Relaxed point defects in BaBAsO5 (P3221)

Each is one defect in a periodic cell, named by the atoms that it adds and removes. Nearby atoms may have rearranged, and its site needn't be the most stable one. Unless it was free, the lattice is the bulk crystal's, which may come from another functional.

One B vacancy (As9B8Ba9O45, net moment 1 μB), relaxed in r2SCAN:
71
Lattice="3.6601 -6.3395 7.1218 -7.3202 0 7.1218 0 0 -21.3655" pbc="T T T"
O -1.718 -1.088 -16.748
Ba -4.427 -0.032 -16.569
As 2.087 -3.869 -15.426
O 0.83 -3.909 -14.349
Ba -1.45 -2.457 -14.306
O -3.535 -0.844 -13.982
O 3.42 -6.205 -13.024
O -2.525 -3.363 -11.951
O -5.524 -0.808 -12.021
B 0.372 -0.755 -11.992
O 0.195 -5.569 -11.906
Ba 2.206 -3.871 -11.821
O -0.229 -2.058 -11.806
B -7.01 -0.509 -11.85
As -1.545 -2.682 -10.773
O -2.284 -1.482 -9.903
O -0.825 -3.742 -9.703
B 2.939 -6.279 -9.453
O -5.1 -2.559 -9.29
O 1.937 -5.155 -9.249
O -7.227 -0.14 -8.275
O -3.824 -4.234 -7.368
Ba -1.476 -2.47 -7.325
O 1.03 -3.373 -7.244
B -3.362 -5.679 -7.133
O -1.873 -5.403 -7.031
O -3.6 -0.982 -7.035
As -4.415 -0.042 -5.962
O 3.462 -6.297 -5.897
As -0.822 -6.214 -5.918
O -5.489 -1.023 -4.998
O -0.091 -5.146 -4.901
O -2.71 -2.728 -4.699
Ba 2.194 -3.905 -4.614
O -0.153 -2.043 -4.63
As -1.488 -2.505 -3.614
O -3.604 -6.079 -3.533
O -1.721 -1.112 -2.6
O -1.106 -3.663 -2.506
O -6.983 -0.55 -2.456
Ba -0.768 -6.309 -2.374
B -0.697 -0.014 -2.388
O -4.527 -2.622 -2.238
O 1.602 -5.104 -2.064
As -5.061 -3.754 -1.155
As 2.132 -3.83 -1.165
O 0.002 -0.192 -1.139
O -3.787 -4.269 -0.095
B -3.305 -5.683 0.02
O 1.111 -3.283 0.032
Ba -1.416 -2.477 -0.02
O -3.597 -0.958 0.079
O -1.812 -5.412 0.194
O 3.505 -6.283 1.241
As -4.347 -0.081 1.25
O 0.099 -5.457 2.23
O -5.457 -0.988 2.211
B -6.921 -0.673 2.433
O -2.741 -2.653 2.492
O -0.177 -1.944 2.525
O -3.431 -6.215 3.53
As -1.488 -2.431 3.547
O -1.055 -3.681 4.541
Ba -0.593 -6.301 4.747
O 2.007 -5.177 4.799
O -4.532 -2.668 4.959
O -3.745 -4.342 6.928
O -1.772 -5.413 7.396
B -3.158 -5.396 7.577
Ba -5.166 -3.673 9.553
O -3.45 -6.241 10.74
